Relaxed structures from a DFT study of these cases:
- N on O's site with added F near the interface of amorphous Al2O3 on amorphous InGaZnO4
- N on O's site near the interface of amorphous Al2O3 on amorphous InGaZnO4

They can include metastable forms and reference structures, such as a clean host or a free molecule. Learned potentials proposed many of the starting structures, and made any amorphous part.

A periodic cell (Al52FGa20In20NO157Zn20), relaxed in r2SCAN:
271
Lattice="11 0 0 0 11 0 0 0 25.6374" pbc="T T T"
O 7.571 9.485 0.19
O 0.265 9.92 0.221
Ga 8.29 3.742 0.289
In 2.561 3.953 0.474
O 5.677 7.204 0.616
Zn 6.943 0.247 0.685
Zn 3.545 0.54 0.661
Ga 5.68 5.317 1.033
O 8.968 5.334 1.022
In 9.4 9.085 1.034
In 3.559 7.52 1.065
O 1.377 7.725 1.119
O 5.839 3.23 1.162
In 10.944 6.147 1.151
O 3.829 5.389 1.296
O 3.068 2.208 1.615
O 9.065 2.68 1.611
Zn 10.966 2.897 1.627
O 3.305 9.813 1.568
O 0.376 0.972 1.72
Zn 1.432 9.648 1.839
O 0.913 4.475 2.158
O 5.765 0.269 2.316
O 8.741 10.602 2.428
Ga 5.765 2.1 2.548
O 9.608 7.536 2.515
O 6.387 5.612 2.802
Zn 8.418 5.796 2.867
Ga 10.31 0.318 3.052
O 4.271 7.709 3.073
Ga 2.821 2.039 3.411
Zn 8.817 2.901 3.519
O 0.333 9.735 3.47
In 4.224 9.899 3.46
O 1.018 6.72 3.687
O 7.151 2.033 3.768
O 4.575 2.668 3.873
Zn 4.965 4.694 3.89
Ga 1.284 4.874 3.956
Ga 10.692 7.976 3.963
O 2.859 0.379 4.136
In 7.346 10.904 4.131
O 9.317 4.604 4.206
O 1.594 3.003 4.332
Zn 2.848 7.112 4.254
In 5.999 7.346 4.261
O 10.062 1.462 4.47
O 3.179 5.176 4.505
O 5.954 9.414 4.479
O 7.854 6.958 5.041
O 2.853 8.873 5.04
Zn 1.518 10.253 5.007
O 6.25 4.236 5.307
Ga 5.773 2.462 5.467
O 8.723 10.027 5.47
Zn 0.129 2.907 5.668
O 10.609 8.101 5.76
O 0.816 4.889 5.876
In 8.182 5.039 5.893
O 6.634 0.929 5.958
O 4.873 6.934 6.054
In 2.78 4.043 6.323
In 9.748 0.494 6.465
O 4.228 2.413 6.604
In 8.645 8.226 6.63
Zn 0.254 6.516 6.723
O 0.772 10.712 6.729
In 3.73 8.45 6.862
Zn 2.81 0.988 7.113
O 1.548 2.486 7.138
O 9.834 2.513 7.086
O 4.128 10.479 7.298
O 9.395 6.3 7.409
Zn 5.078 5.915 7.615
O 1.706 7.692 7.598
In 6.359 10.826 7.67
F 6.142 4.177 7.807
N 7.622 4.275 7.811
O 7.003 8.798 7.819
Ga 0.783 9.297 7.926
O 3.736 4.574 8.073
O 8.46 0.31 8.175
Ga 4.468 2.777 8.537
In 8.188 2.403 8.59
O 6.083 1.788 8.694
O 10.11 9.013 8.677
In 0.312 2.985 8.792
O 4.17 8.327 8.95
Zn 8.586 5.474 9.058
O 3.345 1.203 9.155
Ga 3.864 10.235 9.22
O 1.96 9.763 9.349
O 5.866 6.164 9.363
O 10.965 1.08 9.596
Zn 2.282 7.559 9.554
O 9.536 3.768 9.683
In 6.293 8.191 9.705
O 5.666 10.345 9.845
O 1.712 3.833 10.046
In 9.399 10.856 10.034
Zn 1.671 0.501 10.156
Ga 10.01 7.841 10.171
O 8.334 7.02 10.254
O 4.599 3.429 10.36
O 0.525 6.876 10.381
Ga 4.719 5.272 10.504
Zn 6.124 1.233 10.574
O 8.101 1.443 10.623
O 3.237 6.432 10.801
Ga 2.942 2.948 11.167
O 9.782 9.306 11.345
In 1.242 5.279 11.609
O 2.232 1.365 11.739
In 9.241 2.825 11.727
O 3.401 9.355 11.844
Zn 7.578 6.261 12.008
Ga 4.239 7.519 12.022
O 5.915 8.482 11.976
O 5.47 5.934 12.12
O 5.234 1.219 12.248
O 10.983 3.673 12.3
O 8.133 4.496 12.395
Zn 5.009 10.327 12.407
O 2.926 4.215 12.483
O 10.149 1.044 12.774
Ga 0.968 1.263 13.058
Ga 9.822 8.916 13.15
O 8.323 7.727 13.25
Ga 2.303 9.115 13.339
O 0.572 8.261 13.436
Zn 4.36 4.864 13.499
O 3.265 7.354 13.541
Ga 5.959 2.015 13.701
O 0.685 5.591 13.675
O 7.812 2.16 13.783
Ga 6.713 8.428 13.784
O 1.547 10.742 13.926
O 5.897 3.815 14.039
Al 0.093 3.992 14.081
Al 7.774 4.039 14.063
O 6.272 10.185 14.069
O 1.023 2.511 14.356
O 9.511 9.913 14.639
Al 0.69 6.976 14.67
In 9.336 1.043 14.794
O 9.463 3.812 14.851
O 7.486 5.569 15.038
O 3.159 9.246 15.117
O 5.757 7.603 15.231
Al 3.674 7.518 15.348
O 5.331 1.435 15.385
O 4.147 5.698 15.363
O 10.241 7.226 15.627
Al 1.982 10.441 15.659
Al 6.204 10.92 15.676
O 3.097 3.408 15.837
Al 5.852 5.686 15.836
O 2.005 6.79 15.787
Al 8.673 6.479 16.039
Al 1.434 2.521 16.099
O 0.689 4.266 16.113
Al 2.474 5.054 16.102
Al 9.862 8.963 16.121
O 7.843 0.299 16.229
O 2.276 1.001 16.321
Al 4.617 2.754 16.416
O 8.209 8.224 16.369
O 0.512 9.657 16.376
O 10.553 1.868 16.481
Al 9.835 3.57 16.671
O 5.762 4.094 16.782
O 5.554 9.743 16.8
Al 6.535 8.21 16.94
O 8.089 2.801 17.238
O 8.938 5.14 17.199
O 3.986 7.665 17.307
O 6.653 6.384 17.377
Al 7.295 4.314 17.628
O 2.756 10.166 17.714
Al 7.906 1.147 17.777
O 4.309 1.937 17.936
O 2.547 5.209 17.873
Al 4.216 9.312 17.856
O 1.556 2.58 18.07
Al 1.017 9.586 18.087
Al 2.652 1.056 18.156
Al 2.748 6.879 18.337
O 10.327 3.51 18.501
O 10.185 9.091 18.514
O 6.492 0.531 18.648
Al 10.893 1.787 18.634
Al 1.162 4.308 18.632
O 1.387 7.951 18.575
O 6.761 8.5 18.719
O 0.878 0.206 18.828
O 9.331 0.808 18.754
O 0.124 5.751 18.871
Al 7.214 6.784 19.149
Al 9.467 5.047 19.209
O 7.479 4.737 19.336
O 8.951 6.835 19.333
Al 10.703 7.436 19.265
Al 5.126 1.511 19.475
O 4.566 9.346 19.639
Al 9.483 10.29 19.641
Al 6.391 9.968 19.794
O 3.348 0.889 19.897
O 3.469 6.747 19.953
O 1.871 4.253 20.344
O 5.957 6.389 20.348
O 0.446 1.917 20.444
O 5.994 2.803 20.447
O 8.002 10.175 20.51
Al 0.974 0.203 20.713
Al 4.855 7.764 20.748
Al 6.158 4.622 20.778
O 2.065 9.761 20.838
O 5.58 0.351 20.884
O 9.781 4.709 20.937
O 0.111 7.476 20.995
Al 3.758 10.464 20.952
Al 2.954 5.477 21.056
O 10.452 10.356 21.069
Al 1.295 3.004 21.471
O 6.212 8.777 21.463
O 4.381 4.568 21.623
Al 6.602 1.662 21.809
Al 0.065 5.783 21.811
Al 1.666 8.178 21.764
O 3.618 8.27 22
Al 7.597 9.62 22.138
O 8.266 2.34 22.231
O 1.835 6.29 22.156
O 7.192 4.854 22.29
Al 8.874 4.191 22.378
O 0.996 0.471 22.527
O 2.69 2.458 22.489
O 0.444 3.985 22.634
O 3.866 10.942 22.756
Al 4.142 3.367 22.904
Al 10.608 10.241 22.861
O 7.001 0.111 23.011
O 9.065 9.078 22.986
O 5.609 2.395 23.118
O 9.79 5.939 23.085
Al 2.465 0.86 23.3
O 0.768 8.862 23.264
O 5.024 6.45 23.568
Al 4.142 7.919 23.626
Al 6.575 5.763 23.688
Al 5.352 10.845 23.733
Al 9.277 7.46 23.755
Al 8.691 1.714 23.854
O 9.992 0.534 24.172
O 9.306 3.538 24.184
O 7.575 7.167 24.177
O 5.356 9.137 24.232
Al 0.088 3.948 24.324
O 4.054 3.483 24.669
O 2.823 8.05 24.753
O 2.137 0.544 24.959
Al 5.706 2.651 25.013
Al 1.04 8.402 25.001
O 6.677 4.609 25.074
O 5.193 0.82 25.221
O 7.499 1.959 25.172
O 0.993 5.162 25.198
O 10.264 7.669 25.217
Al 6.552 8.231 25.175
O 0.572 2.587 25.334
Al 0.43 0.753 25.488

A periodic cell (Al52FGa20In20NO157Zn20, charge +3, net moment 1 μB), relaxed in r2SCAN:
271
Lattice="11 0 0 0 11 0 0 0 25.6374" pbc="T T T"
O 7.514 9.47 0.209
O 0.271 9.889 0.202
Ga 8.291 3.723 0.27
In 2.529 3.873 0.49
Zn 6.938 0.267 0.67
Zn 3.558 0.543 0.709
O 5.64 7.166 0.668
Ga 5.731 5.275 0.988
In 9.373 9.09 0.964
O 5.825 3.231 1.138
O 8.907 5.306 1.094
In 10.889 6.12 1.103
In 3.523 7.46 1.101
O 1.36 7.682 1.156
O 3.844 5.253 1.476
O 9.048 2.623 1.579
Zn 10.945 2.855 1.551
O 0.401 0.945 1.684
O 3.036 2.182 1.738
O 3.278 9.882 1.722
Zn 1.409 9.612 1.808
O 0.79 4.446 2.179
O 5.785 0.378 2.33
O 8.735 10.628 2.361
O 9.605 7.565 2.457
Ga 5.771 2.193 2.579
O 6.323 5.478 2.807
Zn 8.392 5.849 2.916
Ga 10.312 0.29 2.981
O 4.109 7.582 3.109
Zn 4.432 4.777 3.363
Ga 2.78 2.088 3.535
Zn 8.866 2.865 3.463
O 0.333 9.724 3.467
In 4.123 9.822 3.606
O 7.147 2.165 3.844
O 0.881 6.62 3.803
O 4.555 2.806 3.906
Ga 10.63 7.99 3.929
Ga 0.551 4.796 4.021
In 7.236 10.904 3.966
O 9.613 4.533 4.145
In 5.991 7.216 4.098
O 5.996 9.278 4.181
Zn 2.686 6.985 4.281
O 10.152 1.453 4.404
O 1.627 3.192 4.446
O 2.882 0.513 4.528
O 7.94 6.696 4.795
O 3.581 5.373 4.979
Zn 1.431 10.183 5.037
O 2.786 8.807 5.069
O 8.55 10.026 5.346
Ga 5.783 2.51 5.417
O 6.437 4.202 5.618
O 10.48 8.123 5.731
O 6.261 0.789 5.769
Zn 0.108 2.817 5.771
In 8.445 4.796 5.963
O 0.669 4.897 6.037
O 5.388 7.222 6.124
In 9.579 0.533 6.271
In 2.639 4.15 6.41
In 8.451 8.115 6.353
Zn 5.262 5.382 6.551
Zn 2.97 0.935 6.67
O 4.218 2.607 6.737
O 9.309 2.796 6.668
O 0.588 10.763 6.668
Zn 0.151 6.59 6.774
In 3.748 8.231 6.844
O 1.519 2.437 7.154
O 4.11 10.37 7.225
O 9.235 6.233 7.334
In 6.373 10.776 7.543
O 1.61 7.727 7.555
O 7.116 8.829 7.761
Ga 0.726 9.361 7.849
O 3.831 5.264 7.875
O 8.456 0.47 8.001
F 7.277 4.505 7.955
Ga 4.481 2.418 8.597
In 8.111 2.556 8.595
O 6.17 1.725 8.668
O 10.088 9.063 8.658
In 0.409 2.979 8.855
O 4.123 8.236 8.901
Zn 8.718 5.489 9.129
Ga 3.855 10.135 9.141
O 3.376 1.024 9.163
O 1.905 9.713 9.324
O 9.611 3.771 9.392
Zn 2.032 7.636 9.548
In 6.237 8.087 9.474
O 10.978 1.132 9.684
Ga 4.103 5.377 9.704
O 5.71 10.211 9.732
In 9.428 10.795 9.788
O 1.747 3.965 10.015
O 4.389 3.538 10.059
O 8.22 7.157 10.097
Zn 1.69 0.441 10.162
Ga 9.919 7.937 10.173
O 0.288 6.787 10.263
O 7.274 4.327 10.402
O 8.17 1.28 10.534
O 5.435 6.435 10.501
Zn 6.256 0.95 10.565
O 2.914 6.428 10.757
Ga 2.936 3.018 11.156
O 9.78 9.385 11.334
N 7.623 3.883 11.528
In 1.141 5.335 11.604
O 2.21 1.438 11.683
In 9.299 2.437 11.838
Ga 4.267 7.431 11.816
O 3.562 9.314 11.759
Zn 7.516 6.752 11.915
O 5.34 1.127 12.213
O 10.764 3.759 12.27
O 6.018 8.12 12.3
O 2.908 4.252 12.467
O 7.909 4.932 12.477
Zn 5.058 10.235 12.589
O 10.258 0.887 12.9
Ga 1.08 1.22 13.108
Ga 9.913 9.071 13.172
O 8.47 7.84 13.335
Ga 2.433 9.056 13.288
O 3.4 7.305 13.436
O 0.649 8.314 13.392
Ga 6.049 2.008 13.632
O 0.641 5.635 13.633
O 7.917 2.25 13.742
O 5.886 3.818 13.926
Zn 4.046 4.442 13.892
O 1.757 10.733 13.88
Ga 6.836 8.423 13.994
Al 0.047 4.041 14.059
Al 7.742 4.129 14.136
O 6.34 10.2 14.121
O 1.032 2.578 14.288
Al 0.693 7.028 14.637
O 9.582 9.94 14.744
In 9.372 1.028 14.891
O 9.441 3.937 14.864
O 7.462 5.632 15.087
O 3.285 9.232 15.05
O 5.381 1.482 15.332
Al 3.739 7.511 15.3
O 5.777 7.625 15.35
O 4.176 5.716 15.409
Al 2.116 10.432 15.649
O 3.158 3.469 15.715
O 2.044 6.82 15.7
O 10.298 7.252 15.671
Al 6.218 10.961 15.719
Al 5.857 5.772 15.933
Al 8.728 6.506 16.037
Al 1.429 2.548 16.054
O 0.721 4.299 16.064
Al 2.449 5.108 16.122
Al 9.932 8.975 16.238
O 7.849 0.366 16.255
O 2.313 1.047 16.256
O 0.629 9.652 16.329
O 10.579 1.93 16.439
Al 4.662 2.779 16.396
O 8.222 8.234 16.36
Al 9.841 3.621 16.687
O 5.803 4.117 16.756
O 5.597 9.775 16.844
Al 6.578 8.236 17.011
O 8.962 5.186 17.222
O 8.118 2.855 17.252
O 3.99 7.682 17.319
O 6.659 6.397 17.466
O 2.817 10.21 17.638
Al 7.312 4.37 17.657
Al 7.925 1.206 17.809
O 4.336 1.974 17.902
O 2.555 5.237 17.871
Al 4.247 9.319 17.871
O 1.587 2.612 18.024
Al 1.084 9.617 18.041
Al 2.685 1.093 18.116
Al 2.775 6.903 18.366
O 10.186 9.117 18.386
O 10.368 3.534 18.497
Al 10.934 1.81 18.648
O 1.415 7.992 18.58
O 6.513 0.579 18.66
O 9.374 0.829 18.734
Al 1.188 4.325 18.655
O 0.927 0.223 18.795
O 6.809 8.533 18.767
O 0.156 5.774 18.868
Al 9.495 5.079 19.217
Al 7.248 6.81 19.211
Al 10.738 7.458 19.253
O 7.51 4.766 19.368
O 8.99 6.873 19.353
Al 5.143 1.553 19.466
O 4.587 9.367 19.649
Al 9.498 10.294 19.602
Al 6.412 10.006 19.815
O 3.378 0.921 19.857
O 3.487 6.758 19.971
O 1.906 4.254 20.347
O 0.487 1.916 20.432
O 5.981 6.418 20.398
O 5.998 2.836 20.451
O 8.033 10.215 20.515
Al 1.009 0.198 20.696
Al 6.173 4.644 20.797
Al 4.868 7.79 20.771
O 2.12 9.779 20.836
O 5.592 0.387 20.885
O 9.809 4.719 20.933
Al 3.794 10.519 20.936
O 0.145 7.496 20.982
O 10.498 10.319 21.016
Al 2.971 5.489 21.077
Al 1.321 3.006 21.472
O 6.22 8.821 21.484
O 4.396 4.594 21.66
Al 6.602 1.691 21.816
Al 0.077 5.799 21.805
Al 1.7 8.182 21.757
O 3.623 8.231 22.031
Al 7.62 9.649 22.141
O 8.276 2.349 22.235
O 1.837 6.285 22.169
O 7.218 4.859 22.295
Al 8.9 4.193 22.373
O 1.006 0.463 22.52
O 2.7 2.454 22.505
O 0.447 3.977 22.624
O 3.886 10.942 22.747
Al 10.632 10.222 22.828
Al 4.137 3.385 22.925
O 7.011 0.124 23.032
O 9.085 9.079 22.976
O 5.607 2.417 23.129
O 9.796 5.935 23.081
Al 2.48 0.844 23.301
O 0.797 8.855 23.26
Al 6.593 5.762 23.681
O 5.034 6.439 23.66
Al 9.27 7.456 23.734
Al 4.131 7.896 23.656
Al 5.356 10.822 23.742
Al 8.689 1.69 23.845
O 10.006 0.52 24.166
O 9.33 3.527 24.206
O 7.578 7.167 24.202
Al 0.112 3.929 24.308
O 5.325 9.123 24.265
O 4.046 3.488 24.704
O 2.822 8.016 24.809
O 2.175 0.514 24.969
Al 5.703 2.624 25
Al 1.035 8.371 24.99
O 6.698 4.602 25.061
O 5.181 0.81 25.229
O 7.495 1.955 25.161
O 1.012 5.134 25.215
O 10.267 7.642 25.198
Al 6.512 8.199 25.194
O 0.634 2.566 25.309
Al 0.453 0.718 25.45

A periodic cell (Al52FGa20In20NO157Zn20, charge +1, net moment 1 μB), relaxed in r2SCAN:
271
Lattice="11 0 0 0 11 0 0 0 25.6374" pbc="T T T"
O 7.56 9.487 0.202
O 0.26 9.926 0.231
Ga 8.291 3.737 0.264
In 2.563 3.957 0.469
Zn 3.53 0.547 0.648
O 5.685 7.208 0.637
Zn 6.924 0.25 0.673
Ga 5.674 5.317 1.029
O 8.977 5.335 0.983
In 9.394 9.096 1.027
In 10.948 6.15 1.128
In 3.561 7.526 1.058
O 1.377 7.729 1.128
O 5.832 3.238 1.162
O 3.826 5.394 1.307
O 3.075 2.213 1.622
O 9.056 2.688 1.608
Zn 10.96 2.908 1.617
O 3.291 9.835 1.58
O 0.375 0.981 1.73
Zn 1.419 9.647 1.845
O 0.907 4.484 2.164
O 5.773 0.279 2.334
O 8.74 10.611 2.441
Ga 5.755 2.112 2.544
O 9.597 7.541 2.509
O 6.385 5.617 2.816
Zn 8.413 5.809 2.795
Ga 10.307 0.332 3.059
O 4.26 7.729 3.07
Ga 2.82 2.052 3.413
Zn 8.806 2.91 3.504
O 0.32 9.74 3.486
In 4.21 9.923 3.461
O 0.998 6.727 3.725
O 7.133 2.058 3.789
O 4.577 2.694 3.882
Zn 4.965 4.711 3.904
Ga 1.276 4.882 3.958
Ga 10.666 7.985 3.965
In 7.336 10.912 4.121
O 2.866 0.408 4.178
O 9.32 4.629 4.156
Zn 2.833 7.126 4.237
In 5.987 7.377 4.237
O 1.608 3.02 4.351
O 10.062 1.485 4.484
O 3.176 5.193 4.518
O 5.93 9.44 4.506
O 7.843 7.026 5.032
O 2.833 8.885 5.033
Zn 1.507 10.273 5.008
O 6.264 4.248 5.349
Ga 5.788 2.454 5.452
O 8.721 10.043 5.462
Zn 0.123 2.903 5.668
In 8.185 5.115 5.803
O 10.566 8.082 5.774
O 0.8 4.878 5.894
O 6.672 0.944 5.982
O 4.884 6.944 6.047
In 2.784 4.031 6.312
In 9.729 0.509 6.466
O 4.243 2.403 6.604
In 8.622 8.264 6.636
Zn 0.255 6.518 6.701
O 0.744 10.709 6.731
In 3.727 8.459 6.836
Zn 2.815 0.982 7.085
O 1.536 2.476 7.133
O 9.799 2.545 7.112
O 4.128 10.478 7.294
O 9.331 6.255 7.377
Zn 5.053 5.963 7.63
O 1.694 7.688 7.589
N 7.638 4.164 7.699
In 6.35 10.823 7.672
F 6.245 4.206 7.835
O 6.997 8.794 7.833
Ga 0.777 9.295 7.929
O 3.784 4.559 8.049
O 8.471 0.274 8.194
Ga 4.448 2.752 8.546
O 6.102 1.813 8.71
In 8.21 2.333 8.668
O 10.116 8.995 8.7
In 0.317 2.986 8.796
O 4.174 8.303 8.924
O 3.342 1.201 9.138
Zn 8.766 5.471 9.075
Ga 3.856 10.216 9.215
O 1.96 9.763 9.344
O 5.91 6.139 9.353
Zn 2.292 7.523 9.531
O 10.949 1.09 9.593
O 9.495 3.776 9.683
In 6.292 8.184 9.718
O 5.658 10.346 9.816
O 1.705 3.845 10.039
Zn 1.667 0.506 10.143
In 9.417 10.83 10.064
Ga 10.038 7.849 10.217
O 8.378 6.992 10.254
O 4.59 3.425 10.36
O 0.531 6.841 10.355
Ga 4.746 5.265 10.513
Zn 6.106 1.209 10.585
O 8.102 1.413 10.654
O 3.264 6.426 10.784
Ga 2.933 2.958 11.176
O 9.808 9.301 11.382
In 1.232 5.276 11.63
O 2.22 1.371 11.724
In 9.212 2.777 11.82
O 3.408 9.348 11.836
Zn 7.599 6.262 12.022
Ga 4.248 7.516 12.018
O 5.928 8.481 11.959
O 5.486 5.931 12.119
O 5.224 1.211 12.253
O 10.97 3.658 12.299
O 8.129 4.491 12.399
O 2.922 4.226 12.485
Zn 4.99 10.321 12.451
O 10.151 1.007 12.786
Ga 0.972 1.249 13.06
Ga 9.831 8.921 13.199
O 8.329 7.733 13.25
Ga 2.306 9.098 13.336
O 0.576 8.251 13.442
Zn 4.361 4.867 13.508
O 3.271 7.341 13.531
Ga 5.962 2.01 13.7
O 0.651 5.596 13.67
O 7.823 2.153 13.758
Ga 6.719 8.423 13.793
O 1.565 10.734 13.914
O 5.899 3.808 14.032
Al 0.09 3.988 14.096
Al 7.766 4.046 14.072
O 6.27 10.18 14.068
O 1.021 2.502 14.349
Al 0.679 6.972 14.685
O 9.519 9.906 14.69
In 9.338 1.029 14.819
O 9.453 3.798 14.851
O 7.485 5.576 15.036
O 3.179 9.242 15.101
O 5.755 7.601 15.229
Al 3.68 7.514 15.346
O 5.331 1.434 15.378
O 4.152 5.695 15.362
O 10.242 7.227 15.656
Al 2.003 10.438 15.651
Al 6.197 10.917 15.679
O 3.098 3.407 15.827
Al 5.854 5.69 15.844
O 2.011 6.785 15.777
Al 1.438 2.519 16.093
O 0.688 4.264 16.085
Al 2.476 5.051 16.101
Al 8.669 6.482 16.05
O 7.831 0.307 16.23
Al 9.873 8.961 16.197
O 2.284 1 16.312
Al 4.617 2.754 16.412
O 8.201 8.222 16.372
O 0.544 9.647 16.365
O 10.555 1.866 16.48
Al 9.827 3.565 16.674
O 5.766 4.092 16.775
O 5.555 9.739 16.801
Al 6.534 8.209 16.947
O 8.087 2.799 17.242
O 8.934 5.135 17.199
O 3.983 7.663 17.305
O 6.65 6.383 17.38
Al 7.291 4.311 17.634
O 2.771 10.17 17.708
Al 7.897 1.147 17.782
O 4.312 1.94 17.931
O 2.542 5.206 17.869
Al 4.223 9.306 17.863
Al 2.659 1.059 18.148
O 1.556 2.58 18.06
Al 1.04 9.588 18.073
Al 2.746 6.876 18.339
O 10.168 9.087 18.449
O 10.33 3.508 18.497
Al 10.893 1.782 18.627
Al 1.164 4.303 18.638
O 1.385 7.954 18.575
O 6.486 0.528 18.651
O 9.33 0.801 18.744
O 6.755 8.498 18.724
O 0.879 0.2 18.817
O 0.126 5.747 18.866
Al 9.467 5.047 19.205
Al 7.213 6.783 19.154
O 7.477 4.74 19.339
O 8.953 6.838 19.323
Al 10.704 7.432 19.252
Al 5.122 1.514 19.474
O 4.566 9.346 19.644
Al 9.481 10.278 19.62
Al 6.39 9.968 19.799
O 3.349 0.892 19.892
O 3.467 6.745 19.953
O 1.874 4.249 20.343
O 0.446 1.912 20.434
O 5.987 2.808 20.446
O 5.957 6.392 20.355
O 8.006 10.169 20.505
Al 0.974 0.197 20.701
Al 4.853 7.765 20.75
Al 6.154 4.626 20.782
O 2.071 9.761 20.835
O 5.579 0.355 20.889
O 9.777 4.713 20.934
Al 3.759 10.469 20.95
O 0.108 7.48 20.984
O 10.458 10.333 21.045
Al 2.95 5.477 21.058
Al 1.291 2.999 21.466
O 6.209 8.783 21.47
O 4.379 4.575 21.633
Al 6.597 1.668 21.804
Al 0.06 5.786 21.805
Al 1.665 8.177 21.757
O 3.614 8.261 22.002
Al 7.599 9.622 22.135
O 8.261 2.339 22.223
O 1.827 6.29 22.152
O 7.19 4.853 22.292
Al 8.872 4.186 22.372
O 0.985 0.469 22.516
O 2.684 2.454 22.488
O 0.438 3.979 22.627
Al 10.605 10.235 22.846
O 3.862 10.94 22.757
Al 4.136 3.364 22.902
O 7.01 0.116 23.017
O 9.066 9.077 22.983
O 5.604 2.391 23.119
O 9.793 5.938 23.088
Al 2.455 0.854 23.291
O 0.768 8.863 23.261
O 5.026 6.458 23.597
Al 4.14 7.927 23.628
Al 6.576 5.767 23.687
Al 5.352 10.85 23.729
Al 8.676 1.696 23.841
Al 9.279 7.46 23.753
O 9.988 0.528 24.169
O 9.303 3.53 24.177
O 7.578 7.169 24.182
O 5.353 9.143 24.239
Al 0.084 3.946 24.315
O 4.052 3.484 24.67
O 2.821 8.063 24.76
O 2.124 0.545 24.952
Al 5.703 2.655 25.009
Al 1.038 8.413 24.999
O 6.674 4.61 25.075
O 5.189 0.821 25.226
O 7.494 1.96 25.169
O 0.998 5.157 25.192
O 10.267 7.676 25.217
Al 6.548 8.23 25.175
O 0.565 2.59 25.337
Al 0.418 0.756 25.485
